Relaxed structures from a DFT study of an adlayer of NO on N-terminated ε-TaN(10-11)

They can include metastable forms and reference structures, such as a clean host or a free molecule. Learned potentials proposed many of the starting structures, and made any amorphous part.

A slab (N51O3Ta48), relaxed in rev-vdW-DF2 with the first 56 atoms held:
102
Lattice="10.7408 0 0 0 10.4199 0 0 0 25" pbc="T T F"
N 3.712 1.023 6
N 9.083 3.628 6
N 3.712 6.233 6
N 9.083 8.838 6
Ta 5.541 0 6.553
Ta 0.17 2.605 6.553
Ta 5.541 5.21 6.553
Ta 0.17 7.815 6.553
Ta 2.224 0 6.961
N 7.594 0.559 6.961
Ta 7.594 2.605 6.961
N 2.224 3.164 6.961
Ta 2.224 5.21 6.961
N 7.594 5.769 6.961
Ta 7.594 7.815 6.961
N 2.224 8.374 6.961
Ta 9.648 0 7.369
Ta 4.277 2.605 7.369
Ta 9.648 5.21 7.369
Ta 4.277 7.815 7.369
N 0.735 1.023 7.922
N 6.106 3.628 7.922
N 0.735 6.233 7.922
N 6.106 8.838 7.922
N 5.292 1.023 8.447
N 10.662 3.628 8.447
N 5.292 6.233 8.447
N 10.662 8.838 8.447
Ta 7.12 0 9
Ta 1.75 2.605 9
Ta 7.12 5.21 9
Ta 1.75 7.815 9
Ta 3.803 0 9.408
N 9.174 0.559 9.408
Ta 9.174 2.605 9.408
N 3.803 3.164 9.408
Ta 3.803 5.21 9.408
N 9.174 5.769 9.408
Ta 9.174 7.815 9.408
N 3.803 8.374 9.408
Ta 0.486 0 9.816
Ta 5.857 2.605 9.816
Ta 0.486 5.21 9.816
Ta 5.857 7.815 9.816
N 2.315 1.023 10.369
N 7.685 3.628 10.369
N 2.315 6.233 10.369
N 7.685 8.838 10.369
N 6.872 1.023 10.894
N 1.501 3.628 10.894
N 6.872 6.233 10.894
N 1.501 8.838 10.894
Ta 8.7 0 11.447
Ta 3.33 2.605 11.447
Ta 8.7 5.21 11.447
Ta 3.33 7.815 11.447
Ta 0.016 7.797 11.836
N 5.388 8.369 11.839
Ta 5.373 10.41 11.815
N 0.004 0.547 11.872
Ta 0.017 2.59 11.862
N 5.38 3.175 11.863
Ta 5.376 5.211 11.866
N 0.015 5.758 11.859
Ta 2.057 0.011 12.27
Ta 7.423 2.63 12.284
Ta 2.067 5.208 12.267
Ta 7.452 7.813 12.267
N 3.921 1.018 12.801
N 9.277 3.626 12.815
N 3.881 6.238 12.802
N 9.285 8.827 12.82
N 8.402 1.03 13.312
N 3.062 3.589 13.309
N 8.457 6.214 13.332
N 3.049 8.835 13.298
Ta 10.332 5.168 13.935
Ta 4.954 7.808 13.906
Ta 10.339 10.35 13.949
Ta 4.968 2.575 13.983
Ta 1.527 7.798 14.212
N 6.922 8.401 14.243
N 1.628 0.605 14.323
Ta 1.546 2.619 14.331
N 1.585 5.805 14.284
Ta 6.856 10.394 14.264
N 7.054 3.262 14.382
Ta 6.917 5.316 14.405
Ta 9.041 2.55 14.63
Ta 3.718 10.413 14.613
Ta 3.675 5.171 14.693
Ta 8.983 7.863 14.798
N 0.108 8.709 15.13
N 5.351 0.873 15.186
N 10.696 3.492 15.165
N 5.323 6.257 15.165
N 8.575 9.994 15.421
O 9.482 0.713 15.712
N 4.254 3.53 15.686
O 9.607 6.135 15.706
O 2.788 3.614 15.857
N 8.134 6.315 15.875

A slab (N51O3Ta48), relaxed in rev-vdW-DF2 with the first 56 atoms held:
102
Lattice="10.7408 0 0 0 10.4199 0 0 0 25" pbc="T T F"
N 3.712 1.023 6
N 9.083 3.628 6
N 3.712 6.233 6
N 9.083 8.838 6
Ta 5.541 0 6.553
Ta 0.17 2.605 6.553
Ta 5.541 5.21 6.553
Ta 0.17 7.815 6.553
Ta 2.224 0 6.961
N 7.594 0.559 6.961
Ta 7.594 2.605 6.961
N 2.224 3.164 6.961
Ta 2.224 5.21 6.961
N 7.594 5.769 6.961
Ta 7.594 7.815 6.961
N 2.224 8.374 6.961
Ta 9.648 0 7.369
Ta 4.277 2.605 7.369
Ta 9.648 5.21 7.369
Ta 4.277 7.815 7.369
N 0.735 1.023 7.922
N 6.106 3.628 7.922
N 0.735 6.233 7.922
N 6.106 8.838 7.922
N 5.292 1.023 8.447
N 10.662 3.628 8.447
N 5.292 6.233 8.447
N 10.662 8.838 8.447
Ta 7.12 0 9
Ta 1.75 2.605 9
Ta 7.12 5.21 9
Ta 1.75 7.815 9
Ta 3.803 0 9.408
N 9.174 0.559 9.408
Ta 9.174 2.605 9.408
N 3.803 3.164 9.408
Ta 3.803 5.21 9.408
N 9.174 5.769 9.408
Ta 9.174 7.815 9.408
N 3.803 8.374 9.408
Ta 0.486 0 9.816
Ta 5.857 2.605 9.816
Ta 0.486 5.21 9.816
Ta 5.857 7.815 9.816
N 2.315 1.023 10.369
N 7.685 3.628 10.369
N 2.315 6.233 10.369
N 7.685 8.838 10.369
N 6.872 1.023 10.894
N 1.501 3.628 10.894
N 6.872 6.233 10.894
N 1.501 8.838 10.894
Ta 8.7 0 11.447
Ta 3.33 2.605 11.447
Ta 8.7 5.21 11.447
Ta 3.33 7.815 11.447
Ta 0.013 7.8 11.845
N 5.388 8.382 11.847
Ta 5.384 10.418 11.841
N 0.014 0.552 11.858
Ta 0.009 2.591 11.858
N 5.384 3.182 11.856
Ta 5.366 5.22 11.856
N 0.011 5.757 11.858
Ta 2.063 0.01 12.274
Ta 7.428 2.624 12.283
Ta 2.063 5.212 12.271
Ta 7.443 7.833 12.274
N 3.92 1.027 12.813
N 9.264 3.623 12.812
N 3.88 6.247 12.804
N 9.267 8.837 12.81
N 8.438 0.98 13.305
N 3.049 3.594 13.308
N 8.43 6.192 13.314
N 3.038 8.817 13.316
Ta 10.339 5.127 13.935
Ta 4.978 7.836 13.92
Ta 10.349 10.343 13.925
Ta 4.987 2.603 13.977
Ta 1.468 7.814 14.224
N 1.642 0.607 14.342
Ta 1.508 2.633 14.344
N 6.983 3.287 14.317
N 1.583 5.821 14.289
N 6.986 8.464 14.292
Ta 6.91 0.046 14.369
Ta 6.885 5.306 14.386
Ta 3.742 10.409 14.612
Ta 8.993 2.48 14.69
Ta 3.67 5.183 14.694
Ta 8.986 7.698 14.698
N 10.728 8.682 15.141
N 5.313 0.93 15.21
N 10.696 3.499 15.168
N 5.31 6.271 15.168
O 9.575 0.784 15.696
N 4.257 3.55 15.681
O 9.569 6.008 15.708
O 2.791 3.595 15.845
N 8.109 1.043 15.874
N 8.107 6.273 15.883

A slab (N51O3Ta48), relaxed in rev-vdW-DF2 with the first 56 atoms held:
102
Lattice="10.7408 0 0 0 10.4199 0 0 0 25" pbc="T T F"
N 3.712 1.023 6
N 9.083 3.628 6
N 3.712 6.233 6
N 9.083 8.838 6
Ta 5.541 0 6.553
Ta 0.17 2.605 6.553
Ta 5.541 5.21 6.553
Ta 0.17 7.815 6.553
Ta 2.224 0 6.961
N 7.594 0.559 6.961
Ta 7.594 2.605 6.961
N 2.224 3.164 6.961
Ta 2.224 5.21 6.961
N 7.594 5.769 6.961
Ta 7.594 7.815 6.961
N 2.224 8.374 6.961
Ta 9.648 0 7.369
Ta 4.277 2.605 7.369
Ta 9.648 5.21 7.369
Ta 4.277 7.815 7.369
N 0.735 1.023 7.922
N 6.106 3.628 7.922
N 0.735 6.233 7.922
N 6.106 8.838 7.922
N 5.292 1.023 8.447
N 10.662 3.628 8.447
N 5.292 6.233 8.447
N 10.662 8.838 8.447
Ta 7.12 0 9
Ta 1.75 2.605 9
Ta 7.12 5.21 9
Ta 1.75 7.815 9
Ta 3.803 0 9.408
N 9.174 0.559 9.408
Ta 9.174 2.605 9.408
N 3.803 3.164 9.408
Ta 3.803 5.21 9.408
N 9.174 5.769 9.408
Ta 9.174 7.815 9.408
N 3.803 8.374 9.408
Ta 0.486 0 9.816
Ta 5.857 2.605 9.816
Ta 0.486 5.21 9.816
Ta 5.857 7.815 9.816
N 2.315 1.023 10.369
N 7.685 3.628 10.369
N 2.315 6.233 10.369
N 7.685 8.838 10.369
N 6.872 1.023 10.894
N 1.501 3.628 10.894
N 6.872 6.233 10.894
N 1.501 8.838 10.894
Ta 8.7 0 11.447
Ta 3.33 2.605 11.447
Ta 8.7 5.21 11.447
Ta 3.33 7.815 11.447
Ta 5.39 5.201 11.833
N 0.013 5.754 11.85
Ta 10.737 7.797 11.83
Ta 5.373 0.011 11.856
N 0.009 0.542 11.859
Ta 0.023 2.584 11.854
N 5.391 3.167 11.861
N 5.38 8.388 11.868
Ta 2.057 0.004 12.265
Ta 7.446 2.619 12.275
Ta 2.066 5.204 12.272
Ta 7.431 7.831 12.281
N 3.886 1.039 12.815
N 9.265 3.62 12.807
N 3.936 6.234 12.817
N 9.265 8.829 12.799
N 8.444 0.979 13.312
N 8.446 6.198 13.299
N 3.025 8.845 13.311
N 3.074 3.635 13.372
Ta 4.98 2.611 13.948
Ta 10.339 5.122 13.917
Ta 10.333 10.323 13.932
Ta 4.975 7.822 13.959
Ta 1.497 2.599 14.239
N 1.625 0.576 14.324
N 6.98 3.212 14.298
N 1.583 5.772 14.297
Ta 1.463 7.806 14.277
N 6.981 8.484 14.302
Ta 6.925 0.068 14.378
Ta 6.951 5.232 14.356
Ta 3.676 10.417 14.633
Ta 8.995 2.481 14.696
Ta 3.708 5.361 14.664
Ta 8.985 7.696 14.697
N 0.008 3.471 15.134
N 5.444 6.202 15.135
N 5.309 0.976 15.182
N 10.71 8.687 15.158
N 3.202 7.409 15.418
O 9.584 0.796 15.713
O 9.611 6.011 15.691
O 4.056 8.579 15.725
N 8.125 1.058 15.888
N 8.139 6.23 15.872

A slab (N52O4Ta48), relaxed in rev-vdW-DF2 with the first 56 atoms held:
104
Lattice="10.7408 0 0 0 10.4199 0 0 0 25" pbc="T T F"
N 3.712 1.023 6
N 9.083 3.628 6
N 3.712 6.233 6
N 9.083 8.838 6
Ta 5.541 0 6.553
Ta 0.17 2.605 6.553
Ta 5.541 5.21 6.553
Ta 0.17 7.815 6.553
Ta 2.224 0 6.961
N 7.594 0.559 6.961
Ta 7.594 2.605 6.961
N 2.224 3.164 6.961
Ta 2.224 5.21 6.961
N 7.594 5.769 6.961
Ta 7.594 7.815 6.961
N 2.224 8.374 6.961
Ta 9.648 0 7.369
Ta 4.277 2.605 7.369
Ta 9.648 5.21 7.369
Ta 4.277 7.815 7.369
N 0.735 1.023 7.922
N 6.106 3.628 7.922
N 0.735 6.233 7.922
N 6.106 8.838 7.922
N 5.292 1.023 8.447
N 10.662 3.628 8.447
N 5.292 6.233 8.447
N 10.662 8.838 8.447
Ta 7.12 0 9
Ta 1.75 2.605 9
Ta 7.12 5.21 9
Ta 1.75 7.815 9
Ta 3.803 0 9.408
N 9.174 0.559 9.408
Ta 9.174 2.605 9.408
N 3.803 3.164 9.408
Ta 3.803 5.21 9.408
N 9.174 5.769 9.408
Ta 9.174 7.815 9.408
N 3.803 8.374 9.408
Ta 0.486 0 9.816
Ta 5.857 2.605 9.816
Ta 0.486 5.21 9.816
Ta 5.857 7.815 9.816
N 2.315 1.023 10.369
N 7.685 3.628 10.369
N 2.315 6.233 10.369
N 7.685 8.838 10.369
N 6.872 1.023 10.894
N 1.501 3.628 10.894
N 6.872 6.233 10.894
N 1.501 8.838 10.894
Ta 8.7 0 11.447
Ta 3.33 2.605 11.447
Ta 8.7 5.21 11.447
Ta 3.33 7.815 11.447
Ta 10.74 2.603 11.845
Ta 5.369 5.208 11.844
Ta 10.74 7.813 11.844
Ta 5.369 10.418 11.844
N 0.015 0.568 11.857
N 5.386 3.173 11.857
N 0.015 5.778 11.857
N 5.386 8.383 11.857
Ta 2.064 0.015 12.279
Ta 7.434 2.62 12.279
Ta 2.064 5.225 12.279
Ta 7.434 7.83 12.279
N 3.895 1.025 12.813
N 9.266 3.63 12.813
N 3.895 6.235 12.813
N 9.266 8.84 12.813
N 8.43 0.985 13.304
N 3.059 3.59 13.304
N 8.43 6.195 13.304
N 3.059 8.8 13.304
Ta 4.981 2.551 13.928
Ta 10.351 5.156 13.928
Ta 4.981 7.761 13.928
Ta 10.351 10.366 13.928
N 1.605 0.654 14.309
N 6.975 3.259 14.309
N 1.605 5.864 14.309
N 6.975 8.469 14.309
Ta 6.891 0.072 14.382
Ta 1.52 2.676 14.381
Ta 6.89 5.282 14.382
Ta 1.52 7.887 14.382
Ta 8.987 2.494 14.698
Ta 3.616 5.098 14.699
Ta 8.986 7.703 14.698
Ta 3.616 10.308 14.698
N 5.3 0.922 15.168
N 10.671 3.527 15.168
N 5.301 6.133 15.168
N 10.671 8.737 15.168
O 9.589 0.814 15.696
O 4.218 3.419 15.696
O 9.589 6.024 15.696
O 4.218 8.629 15.697
N 8.124 1.015 15.873
N 2.753 3.621 15.873
N 8.124 6.225 15.873
N 2.753 8.829 15.873

A slab (N52O4Ta48), relaxed in rev-vdW-DF2 with the first 56 atoms held:
104
Lattice="10.7408 0 0 0 10.4199 0 0 0 25" pbc="T T F"
N 3.712 1.023 6
N 9.083 3.628 6
N 3.712 6.233 6
N 9.083 8.838 6
Ta 5.541 0 6.553
Ta 0.17 2.605 6.553
Ta 5.541 5.21 6.553
Ta 0.17 7.815 6.553
Ta 2.224 0 6.961
N 7.594 0.559 6.961
Ta 7.594 2.605 6.961
N 2.224 3.164 6.961
Ta 2.224 5.21 6.961
N 7.594 5.769 6.961
Ta 7.594 7.815 6.961
N 2.224 8.374 6.961
Ta 9.648 0 7.369
Ta 4.277 2.605 7.369
Ta 9.648 5.21 7.369
Ta 4.277 7.815 7.369
N 0.735 1.023 7.922
N 6.106 3.628 7.922
N 0.735 6.233 7.922
N 6.106 8.838 7.922
N 5.292 1.023 8.447
N 10.662 3.628 8.447
N 5.292 6.233 8.447
N 10.662 8.838 8.447
Ta 7.12 0 9
Ta 1.75 2.605 9
Ta 7.12 5.21 9
Ta 1.75 7.815 9
Ta 3.803 0 9.408
N 9.174 0.559 9.408
Ta 9.174 2.605 9.408
N 3.803 3.164 9.408
Ta 3.803 5.21 9.408
N 9.174 5.769 9.408
Ta 9.174 7.815 9.408
N 3.803 8.374 9.408
Ta 0.486 0 9.816
Ta 5.857 2.605 9.816
Ta 0.486 5.21 9.816
Ta 5.857 7.815 9.816
N 2.315 1.023 10.369
N 7.685 3.628 10.369
N 2.315 6.233 10.369
N 7.685 8.838 10.369
N 6.872 1.023 10.894
N 1.501 3.628 10.894
N 6.872 6.233 10.894
N 1.501 8.838 10.894
Ta 8.7 0 11.447
Ta 3.33 2.605 11.447
Ta 8.7 5.21 11.447
Ta 3.33 7.815 11.447
Ta 0.008 2.595 11.85
Ta 5.374 5.207 11.832
N 0.016 5.763 11.842
Ta 10.735 7.806 11.823
N 0.013 0.561 11.863
N 5.391 3.174 11.862
N 5.377 8.373 11.871
Ta 5.378 10.415 11.852
Ta 2.06 0.025 12.28
Ta 7.437 2.616 12.276
Ta 2.072 5.203 12.27
Ta 7.431 7.833 12.28
N 3.908 1.03 12.82
N 9.262 3.621 12.803
N 3.913 6.22 12.819
N 9.269 8.836 12.802
N 8.438 0.974 13.306
N 3.091 3.614 13.325
N 8.454 6.217 13.292
N 3.024 8.842 13.304
Ta 4.977 2.587 13.934
Ta 10.336 5.136 13.906
Ta 10.342 10.348 13.934
Ta 4.957 7.762 13.952
N 6.972 3.237 14.303
N 1.539 5.791 14.261
Ta 1.46 7.813 14.261
N 6.976 8.461 14.303
Ta 6.916 0.051 14.365
N 1.679 0.64 14.37
Ta 1.55 2.698 14.406
Ta 6.972 5.265 14.375
Ta 3.667 10.362 14.642
Ta 8.985 2.481 14.696
Ta 8.991 7.718 14.695
Ta 3.601 5.266 14.788
N 5.432 6.145 15.122
N 5.289 0.918 15.177
N 10.678 3.516 15.16
N 10.714 8.706 15.152
N 3.186 7.386 15.4
O 9.563 0.797 15.709
O 4.269 3.554 15.694
O 9.661 6.054 15.685
O 4.064 8.534 15.714
N 8.103 1.048 15.882
N 2.797 3.648 15.859
N 8.194 6.174 15.866

A slab (N52O4Ta48), relaxed in rev-vdW-DF2 with the first 56 atoms held:
104
Lattice="10.7408 0 0 0 10.4199 0 0 0 25" pbc="T T F"
N 3.712 1.023 6
N 9.083 3.628 6
N 3.712 6.233 6
N 9.083 8.838 6
Ta 5.541 0 6.553
Ta 0.17 2.605 6.553
Ta 5.541 5.21 6.553
Ta 0.17 7.815 6.553
Ta 2.224 0 6.961
N 7.594 0.559 6.961
Ta 7.594 2.605 6.961
N 2.224 3.164 6.961
Ta 2.224 5.21 6.961
N 7.594 5.769 6.961
Ta 7.594 7.815 6.961
N 2.224 8.374 6.961
Ta 9.648 0 7.369
Ta 4.277 2.605 7.369
Ta 9.648 5.21 7.369
Ta 4.277 7.815 7.369
N 0.735 1.023 7.922
N 6.106 3.628 7.922
N 0.735 6.233 7.922
N 6.106 8.838 7.922
N 5.292 1.023 8.447
N 10.662 3.628 8.447
N 5.292 6.233 8.447
N 10.662 8.838 8.447
Ta 7.12 0 9
Ta 1.75 2.605 9
Ta 7.12 5.21 9
Ta 1.75 7.815 9
Ta 3.803 0 9.408
N 9.174 0.559 9.408
Ta 9.174 2.605 9.408
N 3.803 3.164 9.408
Ta 3.803 5.21 9.408
N 9.174 5.769 9.408
Ta 9.174 7.815 9.408
N 3.803 8.374 9.408
Ta 0.486 0 9.816
Ta 5.857 2.605 9.816
Ta 0.486 5.21 9.816
Ta 5.857 7.815 9.816
N 2.315 1.023 10.369
N 7.685 3.628 10.369
N 2.315 6.233 10.369
N 7.685 8.838 10.369
N 6.872 1.023 10.894
N 1.501 3.628 10.894
N 6.872 6.233 10.894
N 1.501 8.838 10.894
Ta 8.7 0 11.447
Ta 3.33 2.605 11.447
Ta 8.7 5.21 11.447
Ta 3.33 7.815 11.447
Ta 5.368 0.003 11.846
Ta 5.373 5.205 11.85
Ta 10.739 7.812 11.843
N 0.014 0.561 11.851
Ta 0.004 2.601 11.851
N 5.383 3.169 11.859
N 0.016 5.777 11.861
N 5.387 8.387 11.851
Ta 2.063 0.011 12.276
Ta 7.43 2.623 12.281
Ta 2.064 5.232 12.278
Ta 7.436 7.829 12.275
N 3.892 1.026 12.822
N 9.264 3.631 12.814
N 3.905 6.237 12.81
N 9.265 8.839 12.81
N 8.432 0.99 13.302
N 3.039 3.596 13.301
N 8.433 6.192 13.304
N 3.058 8.8 13.3
Ta 10.354 5.15 13.936
Ta 4.994 7.775 13.918
Ta 10.346 10.364 13.921
Ta 4.961 2.555 13.977
N 1.591 0.639 14.3
Ta 1.494 2.643 14.325
N 6.976 3.257 14.309
N 1.614 5.87 14.32
N 6.98 8.469 14.303
Ta 6.897 0.071 14.384
Ta 6.895 5.277 14.374
Ta 1.513 7.889 14.381
Ta 8.993 2.495 14.692
Ta 3.667 5.126 14.701
Ta 8.982 7.699 14.698
Ta 3.62 10.304 14.695
N 5.307 0.897 15.173
N 10.688 3.517 15.166
N 5.318 6.173 15.165
N 10.664 8.737 15.164
O 9.601 0.818 15.693
N 4.204 3.474 15.683
O 9.578 6.018 15.7
O 4.216 8.623 15.694
N 8.135 1.012 15.869
O 2.754 3.607 15.859
N 8.112 6.241 15.874
N 2.751 8.818 15.867

A slab (N52O4Ta48), relaxed in rev-vdW-DF2 with the first 56 atoms held:
104
Lattice="10.7408 0 0 0 10.4199 0 0 0 25" pbc="T T F"
N 3.712 1.023 6
N 9.083 3.628 6
N 3.712 6.233 6
N 9.083 8.838 6
Ta 5.541 0 6.553
Ta 0.17 2.605 6.553
Ta 5.541 5.21 6.553
Ta 0.17 7.815 6.553
Ta 2.224 0 6.961
N 7.594 0.559 6.961
Ta 7.594 2.605 6.961
N 2.224 3.164 6.961
Ta 2.224 5.21 6.961
N 7.594 5.769 6.961
Ta 7.594 7.815 6.961
N 2.224 8.374 6.961
Ta 9.648 0 7.369
Ta 4.277 2.605 7.369
Ta 9.648 5.21 7.369
Ta 4.277 7.815 7.369
N 0.735 1.023 7.922
N 6.106 3.628 7.922
N 0.735 6.233 7.922
N 6.106 8.838 7.922
N 5.292 1.023 8.447
N 10.662 3.628 8.447
N 5.292 6.233 8.447
N 10.662 8.838 8.447
Ta 7.12 0 9
Ta 1.75 2.605 9
Ta 7.12 5.21 9
Ta 1.75 7.815 9
Ta 3.803 0 9.408
N 9.174 0.559 9.408
Ta 9.174 2.605 9.408
N 3.803 3.164 9.408
Ta 3.803 5.21 9.408
N 9.174 5.769 9.408
Ta 9.174 7.815 9.408
N 3.803 8.374 9.408
Ta 0.486 0 9.816
Ta 5.857 2.605 9.816
Ta 0.486 5.21 9.816
Ta 5.857 7.815 9.816
N 2.315 1.023 10.369
N 7.685 3.628 10.369
N 2.315 6.233 10.369
N 7.685 8.838 10.369
N 6.872 1.023 10.894
N 1.501 3.628 10.894
N 6.872 6.233 10.894
N 1.501 8.838 10.894
Ta 8.7 0 11.447
Ta 3.33 2.605 11.447
Ta 8.7 5.21 11.447
Ta 3.33 7.815 11.447
Ta 0.006 2.602 11.844
N 5.389 3.16 11.84
Ta 5.37 5.202 11.833
N 0.018 0.569 11.857
N 0.003 5.768 11.869
Ta 0.007 7.81 11.858
N 5.381 8.37 11.861
Ta 5.382 10.407 11.86
Ta 2.063 0.016 12.274
Ta 7.443 2.607 12.264
Ta 2.057 5.223 12.277
Ta 7.432 7.843 12.28
N 3.9 1.021 12.806
N 9.283 3.629 12.822
N 3.891 6.231 12.81
N 9.273 8.857 12.806
N 8.431 0.997 13.318
N 3.077 3.602 13.293
N 8.376 6.241 13.296
N 3.052 8.796 13.301
Ta 4.988 2.545 13.905
Ta 10.332 5.172 13.986
Ta 4.961 7.743 13.976
Ta 10.353 10.395 13.962
Ta 6.872 0.053 14.347
N 1.622 0.629 14.316
N 6.944 3.183 14.275
Ta 6.821 5.199 14.25
N 1.598 5.841 14.286
Ta 1.518 7.836 14.315
Ta 1.575 2.651 14.362
N 7.029 8.452 14.361
Ta 9.053 2.567 14.731
Ta 3.618 5.098 14.692
Ta 9.044 7.731 14.672
Ta 3.667 10.312 14.691
N 0.041 3.552 15.134
N 5.325 0.942 15.159
N 5.35 6.067 15.152
N 10.687 8.71 15.161
O 8.581 4.878 15.427
N 9.633 0.931 15.682
O 4.259 3.426 15.682
N 9.461 6.031 15.711
N 4.217 8.669 15.686
O 8.161 0.968 15.851
N 2.788 3.592 15.861
O 2.763 8.809 15.864

A slab (N53O5Ta48), relaxed in rev-vdW-DF2 with the first 56 atoms held:
106
Lattice="10.7408 0 0 0 10.4199 0 0 0 25" pbc="T T F"
N 3.712 1.023 6
N 9.083 3.628 6
N 3.712 6.233 6
N 9.083 8.838 6
Ta 5.541 0 6.553
Ta 0.17 2.605 6.553
Ta 5.541 5.21 6.553
Ta 0.17 7.815 6.553
Ta 2.224 0 6.961
N 7.594 0.559 6.961
Ta 7.594 2.605 6.961
N 2.224 3.164 6.961
Ta 2.224 5.21 6.961
N 7.594 5.769 6.961
Ta 7.594 7.815 6.961
N 2.224 8.374 6.961
Ta 9.648 0 7.369
Ta 4.277 2.605 7.369
Ta 9.648 5.21 7.369
Ta 4.277 7.815 7.369
N 0.735 1.023 7.922
N 6.106 3.628 7.922
N 0.735 6.233 7.922
N 6.106 8.838 7.922
N 5.292 1.023 8.447
N 10.662 3.628 8.447
N 5.292 6.233 8.447
N 10.662 8.838 8.447
Ta 7.12 0 9
Ta 1.75 2.605 9
Ta 7.12 5.21 9
Ta 1.75 7.815 9
Ta 3.803 0 9.408
N 9.174 0.559 9.408
Ta 9.174 2.605 9.408
N 3.803 3.164 9.408
Ta 3.803 5.21 9.408
N 9.174 5.769 9.408
Ta 9.174 7.815 9.408
N 3.803 8.374 9.408
Ta 0.486 0 9.816
Ta 5.857 2.605 9.816
Ta 0.486 5.21 9.816
Ta 5.857 7.815 9.816
N 2.315 1.023 10.369
N 7.685 3.628 10.369
N 2.315 6.233 10.369
N 7.685 8.838 10.369
N 6.872 1.023 10.894
N 1.501 3.628 10.894
N 6.872 6.233 10.894
N 1.501 8.838 10.894
Ta 8.7 0 11.447
Ta 3.33 2.605 11.447
Ta 8.7 5.21 11.447
Ta 3.33 7.815 11.447
Ta 5.353 0.007 11.802
N 10.738 0.547 11.843
Ta 0.009 2.597 11.835
Ta 5.373 5.201 11.839
Ta 0.001 7.792 11.816
N 5.383 8.384 11.827
N 5.383 3.172 11.885
N 0.019 5.759 11.864
Ta 2.051 0.009 12.249
Ta 7.436 2.62 12.266
Ta 2.083 5.198 12.299
Ta 7.445 7.799 12.264
N 3.897 1.021 12.798
N 9.282 3.628 12.803
N 3.932 6.245 12.813
N 9.277 8.802 12.801
N 8.43 1.026 13.274
N 8.412 6.173 13.343
N 3.039 8.877 13.309
N 3.091 3.65 13.43
Ta 4.947 7.886 13.889
Ta 10.312 10.328 13.915
Ta 10.309 5.176 13.974
N 1.527 0.531 14.223
Ta 4.997 2.548 14.162
Ta 1.502 7.816 14.235
N 6.947 8.414 14.22
Ta 6.897 10.4 14.211
Ta 1.529 2.554 14.285
N 7.104 3.165 14.302
N 1.563 5.797 14.297
Ta 6.831 5.231 14.47
Ta 9.066 2.51 14.621
Ta 3.593 0.067 14.73
Ta 9.013 7.849 14.775
Ta 3.663 5.5 14.891
N 5.456 0.84 15.14
N 10.72 3.449 15.148
N 5.438 6.403 15.121
N 0.074 8.738 15.121
N 3.234 2.08 15.415
N 8.579 10.003 15.402
N 3.185 7.475 15.454
N 5.244 3.987 15.596
O 9.477 0.713 15.702
N 9.619 6.162 15.689
O 4.075 8.585 15.719
O 8.157 6.207 15.868
O 3.141 1.076 16.388
O 4.175 4.415 16.412

A slab (N53O5Ta48), relaxed in rev-vdW-DF2 with the first 56 atoms held:
106
Lattice="10.7408 0 0 0 10.4199 0 0 0 25" pbc="T T F"
N 3.712 1.023 6
N 9.083 3.628 6
N 3.712 6.233 6
N 9.083 8.838 6
Ta 5.541 0 6.553
Ta 0.17 2.605 6.553
Ta 5.541 5.21 6.553
Ta 0.17 7.815 6.553
Ta 2.224 0 6.961
N 7.594 0.559 6.961
Ta 7.594 2.605 6.961
N 2.224 3.164 6.961
Ta 2.224 5.21 6.961
N 7.594 5.769 6.961
Ta 7.594 7.815 6.961
N 2.224 8.374 6.961
Ta 9.648 0 7.369
Ta 4.277 2.605 7.369
Ta 9.648 5.21 7.369
Ta 4.277 7.815 7.369
N 0.735 1.023 7.922
N 6.106 3.628 7.922
N 0.735 6.233 7.922
N 6.106 8.838 7.922
N 5.292 1.023 8.447
N 10.662 3.628 8.447
N 5.292 6.233 8.447
N 10.662 8.838 8.447
Ta 7.12 0 9
Ta 1.75 2.605 9
Ta 7.12 5.21 9
Ta 1.75 7.815 9
Ta 3.803 0 9.408
N 9.174 0.559 9.408
Ta 9.174 2.605 9.408
N 3.803 3.164 9.408
Ta 3.803 5.21 9.408
N 9.174 5.769 9.408
Ta 9.174 7.815 9.408
N 3.803 8.374 9.408
Ta 0.486 0 9.816
Ta 5.857 2.605 9.816
Ta 0.486 5.21 9.816
Ta 5.857 7.815 9.816
N 2.315 1.023 10.369
N 7.685 3.628 10.369
N 2.315 6.233 10.369
N 7.685 8.838 10.369
N 6.872 1.023 10.894
N 1.501 3.628 10.894
N 6.872 6.233 10.894
N 1.501 8.838 10.894
Ta 8.7 0 11.447
Ta 3.33 2.605 11.447
Ta 8.7 5.21 11.447
Ta 3.33 7.815 11.447
N 0.012 0.564 11.842
Ta -0.001 2.605 11.837
Ta 5.389 5.195 11.842
Ta 0.004 7.795 11.818
Ta 5.372 10.414 11.833
N 5.372 3.157 11.867
N 0.009 5.758 11.869
N 5.383 8.369 11.856
Ta 7.428 2.607 12.244
Ta 2.07 0.017 12.259
Ta 2.062 5.214 12.273
Ta 7.441 7.812 12.279
N 3.91 1.029 12.826
N 9.266 3.637 12.828
N 3.932 6.226 12.8
N 9.299 8.839 12.794
N 8.442 1.041 13.316
N 3.041 3.661 13.315
N 8.443 6.184 13.349
N 3.06 8.861 13.31
Ta 4.972 7.753 13.939
Ta 10.365 10.405 13.913
Ta 4.938 2.574 13.994
Ta 10.297 5.188 14.031
N 6.925 3.088 14.184
Ta 1.533 7.794 14.233
N 6.942 8.421 14.242
N 1.65 0.611 14.3
Ta 1.484 2.629 14.257
N 1.591 5.756 14.299
Ta 6.896 10.406 14.255
Ta 7.045 5.114 14.487
Ta 8.96 2.564 14.737
Ta 3.715 5.271 14.728
Ta 3.674 10.373 14.668
Ta 9.07 7.965 14.777
N 5.368 0.839 15.146
N 10.732 3.485 15.144
N 5.472 6.121 15.132
N 0.169 8.804 15.104
N 3.229 7.404 15.408
N 8.642 10.018 15.411
O 3.23 2.39 15.474
O 9.559 0.689 15.705
N 4.186 3.508 15.699
N 9.716 6.309 15.712
O 4.082 8.569 15.708
O 8.262 6.485 15.873
N 7.967 4.142 16.123
O 8.125 2.91 16.528
